Relaxed structures from a DFT study of the gas-phase oxidative addition CoCp(CO) + CH4 → CoH(CH3)Cp(CO)

They can include metastable forms and fragments. Learned potentials proposed many of the starting structures.

A free molecule (7 C, 1 Co, 9 H and 1 O atoms, singlet), relaxed in ωB97X-D3(BJ):
18
pbc="F F F"
Co 0.018 -0.482 -0.148
C 1.343 -0.959 1.227
H 2.228 -0.321 1.085
H 1.674 -2.007 1.198
H 0.911 -0.758 2.221
C 0.635 1.418 -0.666
H 1.676 1.704 -0.807
C -0.247 0.921 -1.676
H 0.012 0.74 -2.718
C -1.496 0.644 -1.068
H -2.371 0.227 -1.565
C -1.407 1.003 0.322
H -2.203 0.909 1.06
C -0.1 1.489 0.558
H 0.3 1.805 1.521
C -0.723 -2.027 0.134
O -1.16 -3.066 0.314
H 0.91 -1.24 -0.993
